Relaxed structures from a DFT study of an ordered monolayer of the amine C12H27N (R-NH2 → RNH2*, R = dodecyl) on bare TiN(100)

They can include metastable forms, forms that only their symmetry keeps from distorting, and reference structures, such as a clean host or a free molecule. Many lattices were held, and may come from another functional. Learned potentials proposed many of the starting structures, and made any amorphous part.

A slab (24 C, 54 H, 22 N and 20 Ti atoms), relaxed in rev-vdW-DF2 with the first 20 atoms held:
120
Lattice="0 10.77 0 -4.1423 -0.8285 0 0 0 42" pbc="T T F"
Ti -2.071 -0.414 1
N 0 0 1
N -2.485 1.657 1
Ti -0.414 2.071 1
Ti -2.9 3.728 1
N -0.828 4.142 1
N -3.314 5.799 1
Ti -1.243 6.213 1
Ti -3.728 7.87 1
N -1.657 8.285 1
N -2.071 -0.414 3.112
Ti 0 0 3.112
Ti -2.485 1.657 3.112
N -0.414 2.071 3.112
N -2.9 3.728 3.112
Ti -0.828 4.142 3.112
Ti -3.314 5.799 3.112
N -1.243 6.214 3.112
N -3.728 7.87 3.112
Ti -1.657 8.285 3.112
N -4.14 -0.827 5.233
N -2.482 1.656 5.231
Ti -0.414 2.09 5.227
Ti -2.902 3.732 5.241
N -0.831 4.147 5.245
N -3.314 5.8 5.247
Ti -3.724 7.867 5.238
N -1.653 8.279 5.237
Ti -2.064 10.335 5.225
Ti -1.242 6.214 5.251
Ti -2.472 1.652 7.214
Ti -3.313 5.8 7.238
Ti -4.135 9.939 7.218
Ti -0.85 4.15 7.318
Ti -1.655 8.294 7.314
N -2.069 -0.401 7.367
N -0.405 2.054 7.388
N -2.903 3.723 7.402
N -1.244 6.215 7.412
N -3.723 7.876 7.406
H -0.068 2.956 9.373
N -1.613 8.352 9.648
N -0.518 3.84 9.657
H -0.603 8.356 9.838
H -1.823 -0.365 9.94
H -3.915 3.686 9.852
H -3.331 9.505 9.923
H -1.983 7.446 9.956
C -2.292 9.476 10.311
H -2.108 2.845 10.573
H -2.738 5.255 10.592
C -1.351 3.605 10.842
C -2.024 4.874 11.352
H -1.257 5.665 11.467
H -0.757 3.169 11.673
C -2.325 9.454 11.836
H -4.06 -0.03 11.883
H -2.531 0.823 12.127
H -2.818 8.526 12.181
H -1.293 9.43 12.239
C -3.078 -0.104 12.392
H -3.501 3.871 12.584
H -4.087 6.329 12.623
C -2.719 4.646 12.696
C -3.328 5.904 13.31
H -1.982 4.223 13.408
H -2.541 6.677 13.407
C -3.3 -0.161 13.903
H -0.916 1.926 13.902
H -3.553 1.966 14.237
H -3.834 9.671 14.152
H -2.323 -0.219 14.421
C -4.097 1.025 14.449
H -0.605 5.717 14.593
C -3.957 5.659 14.682
H -1.175 8.174 14.655
C -0.4 7.747 15.321
H -3.191 5.229 15.358
H -3.75 7.689 15.398
C -0.238 1.753 15.948
H -1.985 3.029 15.925
H -0.787 0.812 16.151
H -0.481 3.872 16.323
H -3.423 0.843 16.499
C -1.041 2.932 16.498
H -1.787 6.728 16.634
C -0.998 7.501 16.706
H -2.366 9.181 16.7
H -0.218 7.076 17.369
C -1.578 8.759 17.355
H -0.79 9.534 17.42
H -3.074 4.134 17.947
C -1.367 2.805 17.986
H -1.946 1.875 18.156
H -1.554 4.92 18.396
C -2.148 3.996 18.541
H -0.426 2.685 18.558
H -2.937 7.723 18.683
C -2.156 8.506 18.747
H -3.554 -0.611 18.769
H -1.363 8.088 19.399
C -2.744 9.753 19.406
H -1.97 -0.226 19.453
C -2.514 3.856 20.019
H -0.026 6.071 19.959
H -3.131 2.947 20.159
H -2.634 5.969 20.452
H -1.593 3.692 20.612
C -3.264 5.068 20.573
H -0.58 1.201 20.84
H -4.048 8.691 20.765
C -3.289 9.496 20.812
C -3.898 -0.028 21.455
H -2.474 9.108 21.452
H -3.146 0.771 21.56
C -3.661 4.914 22.04
H -0.162 4.859 22.187
H -0.07 6.623 22.406
H -0.16 0.587 22.457
H -2.773 4.786 22.68

A slab (24 C, 54 H, 22 N and 20 Ti atoms), relaxed in rev-vdW-DF2 with the first 20 atoms held:
120
Lattice="5.7992 3.3138 0 -3.3138 5.7992 0 0 0 42" pbc="T T F"
N 0 0 1
Ti -0.414 2.071 1
N 1.657 2.485 1
Ti 3.728 2.9 1
N -0.828 4.142 1
Ti 1.243 4.556 1
N 3.314 4.971 1
Ti -1.243 6.213 1
N 0.828 6.628 1
Ti 2.9 7.042 1
Ti 0 0 3.112
N -0.414 2.071 3.112
Ti 1.657 2.485 3.112
N 3.728 2.9 3.112
Ti -0.828 4.142 3.112
N 1.243 4.557 3.112
Ti 3.314 4.971 3.112
N -1.243 6.213 3.112
Ti 0.828 6.628 3.112
N 2.9 7.042 3.112
N -0.001 0 5.236
Ti -0.433 2.093 5.242
N 1.655 2.48 5.244
Ti 3.728 2.918 5.224
N -0.826 4.145 5.245
Ti 1.243 4.556 5.239
N 3.312 4.968 5.237
Ti -1.24 6.193 5.225
Ti 2.918 7.019 5.238
N 0.831 6.633 5.251
Ti 1.651 2.475 7.227
Ti -3.308 5.796 7.215
Ti 0.823 6.625 7.237
Ti -0.809 4.164 7.327
Ti 3.309 4.984 7.312
N -0.403 2.064 7.416
N 3.732 2.88 7.381
N 1.245 4.556 7.4
N -1.244 6.226 7.384
N 2.884 7.05 7.398
H 3.767 3.606 9.314
H -2.047 3.638 9.449
N 3.473 4.546 9.635
N -1.188 4.16 9.68
H -1.745 6.173 9.82
H 1.487 4.033 9.893
H 4.276 4.949 10.13
H -0.557 3.525 10.178
C 2.313 4.404 10.526
C -1.528 5.336 10.509
H 2.228 8.059 10.815
H 2.006 5.407 10.877
H -0.632 5.63 11.087
H 2.957 2.508 11.31
C -2.725 5.107 11.438
C 2.554 3.462 11.703
H 0.264 0.283 11.849
H 0.534 2.718 11.84
H 3.707 6.486 12.205
H 3.339 3.879 12.366
C 1.289 3.182 12.508
C 3.311 7.445 12.594
H 1.269 6.748 12.742
H 0.844 4.134 12.857
H 1.966 1.308 13.348
H -1.698 4.536 13.258
C 2.045 7.173 13.41
C 1.516 2.256 13.701
H -0.518 1.523 13.795
H 1.632 8.134 13.774
H 2.686 5.277 14.244
H 2.266 2.708 14.38
C 0.237 1.958 14.481
C 2.256 6.233 14.6
H 0.216 5.508 14.708
H -0.2 2.909 14.842
H -2.425 5.864 15.303
H 3.014 6.668 15.281
C 0.973 5.952 15.387
C 0.449 1.015 15.663
H 4.217 3.589 15.75
H 0.539 6.91 15.733
H 1.634 4.076 16.244
H 1.2 1.452 16.35
C 4.964 4.036 16.436
C 1.181 5.027 16.587
H -0.846 4.266 16.679
H 4.519 4.989 16.782
H 1.923 5.481 17.273
H 2.314 7.96 17.293
C -0.103 4.723 17.363
C 5.17 3.11 17.634
H 3.156 2.325 17.705
H -0.557 5.672 17.707
H 0.582 2.857 18.215
H 0.107 0.252 18.325
C 3.878 2.809 18.393
C 0.118 3.8 18.561
H 3.405 3.761 18.699
H 3.9 6.328 18.659
H 0.856 4.264 19.245
C -1.158 3.478 19.341
H 1.261 6.78 19.321
H -1.233 6.897 19.634
C 0.763 7.722 19.622
H -1.623 4.418 19.695
H -0.46 1.611 20.18
C 2.769 1.597 20.343
H 1.457 8.22 20.326
C -0.923 2.55 20.535
H 2.27 2.541 20.63
H 2.849 5.064 20.657
H -0.185 3.014 21.216
C 3.597 5.547 21.308
H 0.135 5.567 21.322
C -0.357 6.52 21.58
H 3.138 6.465 21.71
H -1.322 6.282 22.057
H 3.79 4.869 22.155
H 0.272 7.025 22.331

A slab (24 C, 54 H, 22 N and 20 Ti atoms), relaxed in rev-vdW-DF2 with the first 20 atoms held:
120
Lattice="0 10.77 0 -4.1423 -0.8285 0 0 0 42" pbc="T T F"
Ti -2.071 -0.414 1
N 0 0 1
N -2.485 1.657 1
Ti -0.414 2.071 1
Ti -2.9 3.728 1
N -0.828 4.142 1
N -3.314 5.799 1
Ti -1.243 6.213 1
Ti -3.728 7.87 1
N -1.657 8.285 1
N -2.071 -0.414 3.112
Ti 0 0 3.112
Ti -2.485 1.657 3.112
N -0.414 2.071 3.112
N -2.9 3.728 3.112
Ti -0.828 4.142 3.112
Ti -3.314 5.799 3.112
N -1.243 6.214 3.112
N -3.728 7.87 3.112
Ti -1.657 8.285 3.112
Ti -2.072 -0.414 5.241
N -2.487 1.661 5.233
Ti -0.411 2.054 5.231
Ti -2.902 3.751 5.229
N -0.826 4.142 5.232
N -3.316 5.807 5.237
Ti -1.244 6.217 5.237
Ti -3.728 7.874 5.249
N -1.658 8.286 5.241
N 0 10.766 5.243
Ti -2.481 1.668 7.218
Ti -0.825 4.145 7.218
Ti -1.653 8.288 7.228
Ti -3.317 5.786 7.311
Ti -0.019 10.759 7.314
N -2.078 -0.411 7.401
N -0.416 2.088 7.397
N -2.894 3.72 7.391
N -1.242 6.215 7.389
N -3.727 7.872 7.408
H -3.935 0.518 9.404
H -1.293 5.055 9.584
H -3.003 6.932 9.644
N -3.98 -0.482 9.656
N -3.178 5.92 9.656
H -3.019 9.974 9.823
H -4.08 5.777 10.12
H -3.312 3.399 10.171
C -2.097 5.176 10.331
H -1.299 8.882 10.541
H -1.679 0.572 10.614
C -0.675 0.171 10.847
H -1.693 3.115 10.79
C -2.548 3.814 10.857
H -1.67 5.757 11.176
C -0.779 9.492 11.309
H -3.903 8.236 11.395
H -0.292 0.774 11.698
H -0.13 2.902 12.281
C -3.042 3.853 12.304
H -3.909 4.537 12.4
H -2.151 7.338 12.572
H -2.502 9.824 12.585
H -2.576 1.778 12.674
C -1.482 9.4 12.665
C -3.417 2.478 12.853
H -2.243 4.286 12.938
C -1.567 7.991 13.25
H -0.551 7.551 13.299
H -0.946 10.05 13.384
H -0.812 1.509 14.337
C -3.753 2.482 14.344
H -0.459 3.997 14.532
H -2.866 5.911 14.616
C -2.199 7.972 14.642
H -3.216 8.408 14.589
H -3.244 0.408 14.694
C -4.09 1.096 14.893
H -2.894 2.898 14.908
H -1.26 6.144 15.318
C -2.276 6.582 15.271
H -1.62 8.642 15.31
H -1.414 0.09 16.389
C -0.26 1.922 16.388
H -1.121 2.593 16.585
H -3.907 7.022 16.626
H -3.553 4.528 16.683
C -2.888 6.59 16.672
H -3.842 9.808 16.766
C -0.566 0.533 16.948
H -3.546 1.53 16.94
C -2.953 5.207 17.32
H -2.3 7.269 17.321
H -1.934 4.771 17.353
C -0.894 0.546 18.441
H -1.978 9.442 18.452
H -1.777 1.193 18.614
C -3.538 5.229 18.732
H -0.416 6.49 18.701
H -0.062 3.998 18.775
H -0.267 9.292 18.879
H -0.058 1.02 18.993
C -1.162 9.929 19.024
H -2.573 3.416 19.411
C -3.591 3.853 19.395
H -2.938 5.915 19.362
H -2.57 8.035 20.541
C -1.535 9.955 20.507
H -2.444 -0.2 20.641
C -0.008 4.713 20.818
H -1.022 5.157 20.8
H -0.698 2.643 20.885
H -0.858 7.944 21.017
C -1.769 8.561 21.088
H -0.734 10.465 21.075
H -3.533 4.563 21.436
H -3.199 2.054 21.529
C -0.062 3.331 21.469
H -2.063 8.605 22.149
H -0.47 3.377 22.491

A slab (12 C, 27 H, 13 N and 12 Ti atoms), relaxed in rev-vdW-DF2 with the first 12 atoms held:
64
Lattice="-3.3138 5.7992 0 -4.1423 -0.8285 0 0 0 42" pbc="T T F"
Ti -2.071 -0.414 1
N 0 0 1
Ti -4.557 1.243 1
N -2.485 1.657 1
N -4.971 3.314 1
Ti -2.9 3.728 1
N -2.071 -0.414 3.112
Ti 0 0 3.112
N -4.557 1.243 3.112
Ti -2.485 1.657 3.112
Ti -4.971 3.314 3.112
N -2.9 3.728 3.112
Ti -2.072 -0.414 5.238
N -0.001 0.001 5.238
Ti -4.553 1.218 5.239
N -2.487 1.663 5.246
N -4.972 3.308 5.245
Ti -2.906 3.755 5.238
Ti -2.493 1.662 7.235
Ti -4.973 3.314 7.236
Ti -7.447 4.961 7.319
N -2.071 -0.412 7.399
N -4.561 1.255 7.409
N -2.9 3.717 7.406
N -0.095 0.132 9.629
H -0.674 0.982 9.639
H -4.683 4.275 9.759
H -3.317 -0.429 9.997
H -2.324 3.528 10.166
C -4.005 4.841 10.425
H -4.133 2.101 11.046
C -2.951 3.906 10.997
H -4.621 5.241 11.255
H -6.431 3.65 11.675
H -1.783 1.513 11.789
C -3.569 2.734 11.758
H -3.675 0.042 12.549
C -2.542 1.884 12.505
H -4.313 3.114 12.485
H -1.988 2.527 13.215
C -3.155 0.708 13.265
H -4.657 5.326 13.401
H -3.942 1.086 13.945
C -2.142 -0.105 14.072
H -6.593 3.856 14.09
H -1.635 0.561 14.796
C -6.074 4.511 14.816
H -4.274 3.315 14.915
H -6.861 4.879 15.501
H -2.059 2.678 15.62
C -5.059 3.684 15.604
C -5.679 2.501 16.346
H -4.537 4.337 16.329
H -3.885 1.295 16.448
H -2.32 3.698 17.033
H -1.702 0.687 17.144
C -4.669 1.668 17.135
C -1.159 1.317 17.873
H -4.147 2.319 17.862
H -6.839 5.019 17.976
C -4.304 -0.375 18.643
H -1.929 1.697 18.568
H -3.977 5.4 19.129
H -3.794 0.205 19.429

A slab (12 C, 27 H, 13 N and 12 Ti atoms), relaxed in rev-vdW-DF2 with the first 12 atoms held:
64
Lattice="-3.3138 5.7992 0 -4.1423 -0.8285 0 0 0 42" pbc="T T F"
Ti -2.071 -0.414 1
N 0 0 1
Ti -4.557 1.243 1
N -2.485 1.657 1
N -4.971 3.314 1
Ti -2.9 3.728 1
N -2.071 -0.414 3.112
Ti 0 0 3.112
N -4.557 1.243 3.112
Ti -2.485 1.657 3.112
Ti -4.971 3.314 3.112
N -2.9 3.728 3.112
Ti -2.071 -0.413 5.237
Ti -4.55 1.215 5.238
N -2.486 1.663 5.245
N -4.969 3.308 5.246
Ti -2.905 3.752 5.238
N -3.313 5.798 5.237
Ti -2.484 1.656 7.236
Ti -4.964 3.307 7.235
Ti -0.011 0.009 7.319
N -4.557 1.253 7.405
N -2.896 3.715 7.408
N -5.387 5.382 7.398
H -6.772 3.993 9.635
N -7.359 4.838 9.627
H -2.773 0.696 9.754
H -4.133 5.392 9.999
H -5.129 1.451 10.148
C -3.454 0.133 10.42
C -4.51 1.071 10.984
H -3.321 2.87 11.041
H -2.84 -0.262 11.254
H -1.037 1.329 11.656
C -3.892 2.239 11.75
H -5.667 3.475 11.771
H -3.154 1.854 12.48
C -4.918 3.094 12.492
H -3.766 4.925 12.549
H -5.483 2.454 13.196
C -4.298 4.262 13.259
H -2.786 -0.343 13.389
H -3.519 3.874 13.943
H -0.844 1.116 14.08
C -5.306 5.083 14.062
C -1.369 0.464 14.805
H -5.82 4.422 14.786
H -3.164 1.666 14.898
H -0.586 0.093 15.493
C -2.382 1.297 15.59
H -5.378 2.302 15.603
H -2.908 0.648 16.315
C -1.761 2.481 16.33
H -3.555 3.687 16.427
H -5.123 1.283 17.02
C -2.772 3.315 17.116
H -5.748 4.301 17.122
H -3.295 2.665 17.843
C -6.284 3.668 17.852
H -0.611 -0.044 17.968
H -5.509 3.289 18.543
C -3.14 5.352 18.63
H -3.469 -0.421 19.117
H -3.643 4.766 19.417

A slab (12 C, 27 H, 13 N and 12 Ti atoms), relaxed in rev-vdW-DF2 with the first 12 atoms held:
64
Lattice="-3.3138 5.7992 0 -4.1423 -0.8285 0 0 0 42" pbc="T T F"
Ti -2.071 -0.414 1
N 0 0 1
Ti -4.557 1.243 1
N -2.485 1.657 1
N -4.971 3.314 1
Ti -2.9 3.728 1
N -2.071 -0.414 3.112
Ti 0 0 3.112
N -4.557 1.243 3.112
Ti -2.485 1.657 3.112
Ti -4.971 3.314 3.112
N -2.9 3.728 3.112
N -0.002 0.005 5.247
Ti -4.562 1.267 5.235
N -2.485 1.65 5.242
N -4.972 3.312 5.24
Ti -2.901 3.727 5.238
Ti -5.381 5.357 5.24
Ti -0.005 -0.001 7.237
Ti -2.491 1.648 7.23
Ti -4.957 3.328 7.32
N -2.076 -0.404 7.409
N -4.557 1.227 7.401
N -2.9 3.728 7.401
H -5.143 2.019 9.556
N -5.192 3.045 9.628
H -6.187 3.291 9.672
H -3.816 5.473 10.16
H -2.143 -0.365 10.795
H -3.457 3.094 10.796
C -4.482 3.507 10.828
C -4.44 5.026 10.96
H -4.95 3.095 11.743
H -4.037 0.808 11.95
H -1.621 1.547 12.328
C -3.941 5.431 12.347
H -2.922 5.028 12.514
C -4.772 0.308 12.609
H -4.584 4.945 13.107
H -3.898 2.729 13.913
H -5.647 2.465 13.996
C -4.495 0.647 14.076
H -3.475 0.315 14.354
C -4.677 2.125 14.416
H -1.047 0.883 14.706
H -6.111 4.017 15.742
H -4.433 4.576 15.791
C -4.673 2.423 15.916
C -5.134 3.844 16.238
H -3.666 2.242 16.34
H -5.35 1.706 16.424
H -3.589 -0.262 17.495
H -1.992 0.489 17.597
C -5.286 4.125 17.733
C -2.617 -0.32 18.025
H -5.905 3.327 18.189
H -4.299 4.065 18.23
H -4.522 1.312 19.265
H -2.946 2.122 19.395
C -2.843 -0.055 19.513
C -3.545 1.277 19.775
H -6.757 4.918 19.938
H -1.872 -0.08 20.043
H -3.72 1.446 20.848

A slab (24 C, 54 H, 30 N and 28 Ti atoms), relaxed in rev-vdW-DF2 with the first 28 atoms held:
136
Lattice="-5.7992 7.4561 0 -5.7992 -3.3138 0 0 0 42" pbc="T T F"
Ti -6.214 -1.243 1
N -4.142 -0.829 1
Ti -2.071 -0.414 1
N 0 0 1
N -6.628 0.828 1
Ti -4.557 1.243 1
N -2.485 1.657 1
N -9.113 2.485 1
Ti -7.042 2.9 1
N -4.971 3.314 1
Ti -2.9 3.728 1
Ti -9.527 4.556 1
N -7.456 4.971 1
Ti -5.385 5.385 1
N -6.214 -1.243 3.112
Ti -4.142 -0.829 3.112
N -2.071 -0.414 3.112
Ti 0 0 3.112
Ti -6.628 0.828 3.112
N -4.557 1.243 3.112
Ti -2.485 1.657 3.112
Ti -9.113 2.485 3.112
N -7.042 2.9 3.112
Ti -4.971 3.314 3.112
N -2.9 3.728 3.112
N -9.527 4.557 3.112
Ti -7.456 4.971 3.112
N -5.385 5.385 3.112
N -5.794 -3.31 5.242
Ti -6.216 -1.228 5.224
N -4.142 -0.827 5.241
Ti -2.069 -0.426 5.226
Ti -8.677 0.423 5.231
N -6.627 0.833 5.235
Ti -4.576 1.244 5.231
N -2.49 1.655 5.244
N -9.12 2.484 5.243
Ti -7.041 2.9 5.243
N -4.964 3.317 5.247
Ti -9.504 4.559 5.23
N -7.456 4.967 5.237
Ti -5.408 5.378 5.23
Ti -5.797 -3.306 7.226
Ti -4.144 -0.822 7.226
Ti -2.483 1.659 7.234
Ti -9.114 2.49 7.233
Ti -4.964 3.321 7.235
Ti -6.635 0.81 7.318
Ti -7.462 4.959 7.319
N -6.21 -1.254 7.39
N -2.072 -0.402 7.397
N -4.544 1.247 7.398
N -7.042 2.898 7.41
N -2.908 3.727 7.407
N -9.538 4.559 7.395
N -5.374 5.393 7.407
N -6.444 0.906 9.621
H -5.603 1.496 9.595
N -7.438 5.249 9.615
H -6.531 5.733 9.654
H -8.159 5.972 9.722
H -1.949 1.731 9.785
H -8.91 2.855 9.782
H -7.222 1.487 9.949
H -5.438 -0.868 10.092
C -6.232 -0.234 10.531
H -6.663 3.564 10.56
C -7.494 -1.06 10.729
C -8.816 3.455 10.71
H -9.687 4.14 10.7
C -7.518 4.251 10.691
H -2.548 2.923 10.952
H -4.384 4.354 11.108
H -3.069 -0.162 11.23
H -5.87 0.111 11.521
H -0.7 0.542 11.608
H -7.388 4.727 11.683
C -1.533 1.232 11.854
C -8.86 2.543 11.936
H -7.953 1.906 11.954
C -4.291 4.959 12.033
C -2.797 0.422 12.131
H -5.203 5.587 12.082
H -3.645 1.113 12.302
H -5.566 2.505 12.529
H -4.068 -2.01 12.668
H -7.028 -1.559 12.783
H -8.793 3.162 12.852
H -3.307 3.423 13.193
H -7.559 6.305 13.201
C -2.655 -0.512 13.333
C -4.224 4.041 13.256
C -5.434 3.128 13.436
H -6.352 3.742 13.515
C -3.878 -1.395 13.569
H -4.775 -0.756 13.687
H -6.703 0.701 13.97
H -10.923 3.63 14.102
H -2.456 0.092 14.241
H -4.1 4.66 14.166
H -4.421 1.595 14.582
C -5.328 2.224 14.663
H -8.634 4.527 14.687
C -9.545 5.151 14.789
C -6.55 1.331 14.87
H -7.457 1.962 14.949
C -10.758 4.249 15.005
H -5.867 -2.581 15.107
H -2.023 2.229 15.416
H -6.211 5.133 15.548
H -5.176 2.85 15.564
H -3.581 -1.688 15.694
H -5.537 -0.195 16.021
C -6.443 0.436 16.104
H -9.722 2.714 16.128
C -10.63 3.342 16.228
C -7.663 -0.458 16.317
H -2.771 3.486 16.407
C -6.047 5.758 16.448
H -6.953 6.385 16.547
H -3.136 0.42 16.863
H -6.29 1.066 17.001
H -7.354 3.344 17.014
H -10.465 3.963 17.13
H -6.635 -1.979 17.455
C -1.746 1.956 17.547
H -5.027 4.216 17.571
C -2.966 1.057 17.747
C -5.925 4.855 17.676
H -3.88 1.656 17.897
C -7.16 3.981 17.893
H -8.058 4.602 18.05
H -7.395 -0.729 18.444
H -2.85 0.396 18.62
H -5.748 5.48 18.571
H -7.05 3.323 18.768

A slab (24 C, 54 H, 30 N and 28 Ti atoms), relaxed in rev-vdW-DF2 with the first 28 atoms held:
136
Lattice="-5.7992 7.4561 0 -5.7992 -3.3138 0 0 0 42" pbc="T T F"
Ti -6.214 -1.243 1
N -4.142 -0.829 1
Ti -2.071 -0.414 1
N 0 0 1
N -6.628 0.828 1
Ti -4.557 1.243 1
N -2.485 1.657 1
N -9.113 2.485 1
Ti -7.042 2.9 1
N -4.971 3.314 1
Ti -2.9 3.728 1
Ti -9.527 4.556 1
N -7.456 4.971 1
Ti -5.385 5.385 1
N -6.214 -1.243 3.112
Ti -4.142 -0.829 3.112
N -2.071 -0.414 3.112
Ti 0 0 3.112
Ti -6.628 0.828 3.112
N -4.557 1.243 3.112
Ti -2.485 1.657 3.112
Ti -9.113 2.485 3.112
N -7.042 2.9 3.112
Ti -4.971 3.314 3.112
N -2.9 3.728 3.112
N -9.527 4.557 3.112
Ti -7.456 4.971 3.112
N -5.385 5.385 3.112
N -5.796 -3.31 5.241
Ti -6.216 -1.23 5.228
N -4.143 -0.827 5.243
Ti -2.069 -0.425 5.229
Ti -8.674 0.419 5.229
N -6.627 0.833 5.237
Ti -4.576 1.241 5.233
N -2.49 1.654 5.246
N -9.119 2.484 5.241
Ti -7.04 2.9 5.238
N -4.963 3.315 5.244
Ti -9.506 4.561 5.231
N -7.457 4.968 5.238
Ti -5.41 5.38 5.23
Ti -5.802 -3.307 7.228
Ti -4.144 -0.823 7.232
Ti -2.482 1.656 7.238
Ti -9.117 2.485 7.224
Ti -4.961 3.322 7.228
Ti -6.635 0.81 7.316
Ti -7.466 4.967 7.322
N -6.21 -1.251 7.411
N -2.074 -0.407 7.412
N -4.545 1.248 7.402
N -7.042 2.898 7.39
N -2.909 3.729 7.402
N -9.538 4.557 7.383
N -5.374 5.391 7.41
N -6.524 1.057 9.62
H -5.655 1.607 9.602
N -7.337 4.951 9.638
H -9.671 3.783 9.709
H -6.539 5.588 9.744
H -7.297 1.698 9.832
H -2.261 2.052 9.928
H -6.998 4.024 9.92
H -3.118 -1.201 9.965
H -5.686 -0.737 10.279
C -8.468 5.387 10.482
C -6.44 -0.009 10.631
C -9.514 4.294 10.678
C -7.772 -0.712 10.846
H -4.682 -2.676 10.91
H -2.768 3.356 11.01
H -4.609 4.959 11.018
H -3.534 0.36 11.434
H -8.114 5.74 11.471
H -6.087 0.393 11.603
H -8.267 2.748 11.605
C -9.221 3.284 11.789
H -1.118 0.89 11.85
C -4.561 5.586 11.933
C -1.908 1.646 12.034
H -5.52 6.144 11.969
C -3.221 0.928 12.328
H -5.809 3.144 12.444
H -4.019 1.674 12.506
H -9.081 3.82 12.748
H -4.546 -1.474 12.837
H -7.385 -1.111 12.936
H -3.557 4.07 13.122
C -4.472 4.691 13.168
C -5.697 3.791 13.339
H -2.229 -0.663 13.407
H -6.609 4.421 13.368
C -3.116 -0.01 13.532
C -4.349 -0.883 13.751
H -5.239 -0.24 13.888
H -6.999 1.391 13.89
H -4.361 5.324 14.069
H -11.384 4.116 14.214
H -2.915 0.585 14.444
H -4.73 2.294 14.568
C -5.64 2.923 14.595
C -6.865 2.03 14.787
H -7.775 2.659 14.844
H -9.105 5.009 14.822
C -4.217 -1.828 14.944
C -5.428 -2.74 15.132
H -6.339 -2.12 15.242
H -2.317 2.908 15.346
H -5.522 3.575 15.481
H -6.729 5.622 15.65
H -4.055 -1.239 15.868
H -5.857 0.53 15.977
C -6.773 1.148 16.033
C -7.983 0.238 16.238
H -10.207 3.142 16.213
H -8.902 0.853 16.304
C -11.101 3.785 16.337
C -6.532 6.221 16.561
H -1.622 -0.59 16.693
H -3.415 1.092 16.809
H -6.646 1.791 16.926
H -7.909 3.851 17.113
H -10.912 4.387 17.247
H -6.946 -1.244 17.423
C -7.871 -0.64 17.486
H -5.529 4.625 17.621
C -3.277 1.754 17.681
H -4.206 2.337 17.797
C -6.403 5.289 17.766
C -7.658 4.451 18.003
H -8.526 5.096 18.217
H -7.75 0.008 18.374
H -3.166 1.117 18.572
H -6.179 5.89 18.666
H -7.536 3.76 18.852

A slab (24 C, 54 H, 30 N and 28 Ti atoms), relaxed in rev-vdW-DF2 with the first 28 atoms held:
136
Lattice="-5.7992 7.4561 0 -5.7992 -3.3138 0 0 0 42" pbc="T T F"
Ti -6.214 -1.243 1
N -4.142 -0.829 1
Ti -2.071 -0.414 1
N 0 0 1
N -6.628 0.828 1
Ti -4.557 1.243 1
N -2.485 1.657 1
N -9.113 2.485 1
Ti -7.042 2.9 1
N -4.971 3.314 1
Ti -2.9 3.728 1
Ti -9.527 4.556 1
N -7.456 4.971 1
Ti -5.385 5.385 1
N -6.214 -1.243 3.112
Ti -4.142 -0.829 3.112
N -2.071 -0.414 3.112
Ti 0 0 3.112
Ti -6.628 0.828 3.112
N -4.557 1.243 3.112
Ti -2.485 1.657 3.112
Ti -9.113 2.485 3.112
N -7.042 2.9 3.112
Ti -4.971 3.314 3.112
N -2.9 3.728 3.112
N -9.527 4.557 3.112
Ti -7.456 4.971 3.112
N -5.385 5.385 3.112
Ti -6.21 -1.255 5.225
N -4.138 -0.825 5.24
Ti -2.049 -0.413 5.233
N -6.633 0.827 5.247
Ti -4.559 1.256 5.221
N -2.484 1.658 5.238
Ti -7.019 2.908 5.232
N -4.971 3.318 5.231
Ti -2.922 3.729 5.232
Ti -9.549 4.55 5.231
N -7.462 4.97 5.245
Ti -5.384 5.386 5.241
N -5.799 7.453 5.242
N -9.107 2.488 5.251
Ti -4.141 -0.82 7.222
Ti -6.632 0.828 7.234
Ti -2.484 1.66 7.223
Ti -9.109 2.489 7.239
Ti -7.458 4.975 7.233
Ti -4.961 3.292 7.313
Ti -5.805 7.45 7.326
N -6.216 -1.231 7.4
N -2.081 -0.412 7.405
N -8.689 0.414 7.402
N -4.554 1.231 7.387
N -7.051 2.896 7.405
N -9.516 4.563 7.406
N -5.385 5.387 7.404
H -4.834 -2.468 9.619
N -5.068 3.42 9.596
H -5.135 4.444 9.602
N -5.722 -2.988 9.65
H -6.463 -2.287 9.774
H -3.831 0.916 9.838
H -5.999 3.059 9.838
H -7.143 5.426 9.967
H -3.057 3.246 10.129
H -6.094 0.62 10.391
C -4.041 2.953 10.541
H -4.831 6.16 10.613
C -4.109 1.448 10.768
C -5.699 6.828 10.77
C -6.979 6.011 10.895
H -2.051 -0.766 10.97
C -5.481 0.953 11.254
H -8.238 3.534 11.361
H -3.348 1.2 11.529
H -4.15 3.455 11.526
H -6.045 1.784 11.725
H -11.313 4.03 11.735
H -7.077 -1.404 11.81
H -4.681 -0.96 11.879
H -6.006 4.468 12.062
C -6.922 5.086 12.112
C -5.36 -0.178 12.275
C -8.13 4.165 12.267
H -9.054 4.774 12.323
C -6.69 -0.819 12.666
H -9.356 1.727 12.788
H -7.445 -0.031 12.853
H -6.814 5.697 13.029
H -4.862 0.219 13.181
H -2.265 0.154 13.292
H -7.108 2.663 13.446
C -8.031 3.272 13.506
C -9.232 2.35 13.695
H -5.715 -2.405 13.776
H -10.155 2.958 13.771
C -6.577 -1.718 13.899
C -2.034 0.774 14.179
H -4.644 3.186 14.234
H -2.9 1.454 14.303
H -7.909 3.907 14.406
H -3.339 -1.605 14.695
H -6.334 -1.094 14.782
H -8.207 0.828 14.847
C -9.123 1.446 14.922
C -4.537 3.851 15.115
H -5.457 4.468 15.139
H -6.826 6.672 15.296
C -1.921 -0.136 15.402
C -3.155 -1.01 15.612
H -4.046 -0.363 15.731
H -5.726 1.394 15.694
H -8.988 2.071 15.825
H -10.234 4.037 16.042
H -1.74 0.475 16.309
H -3.525 2.418 16.386
C -4.462 3.008 16.389
C -5.65 2.067 16.573
H -6.59 2.653 16.582
H -7.946 4.87 16.702
C -8.85 5.504 16.811
C -10.08 4.61 16.975
H -5.176 -2.209 17.087
H -6.848 -0.397 17.162
H -4.391 3.681 17.265
H -2.895 -1.361 17.734
H -4.622 0.647 17.837
C -5.563 1.228 17.849
C -6.752 0.284 18.025
H -7.697 0.846 18.103
H -9.093 3.006 18.079
C -9.984 3.652 18.161
H -5.069 6.311 18.227
H -5.491 1.904 18.721
H -6.653 -0.335 18.932
H -9.903 4.205 19.112
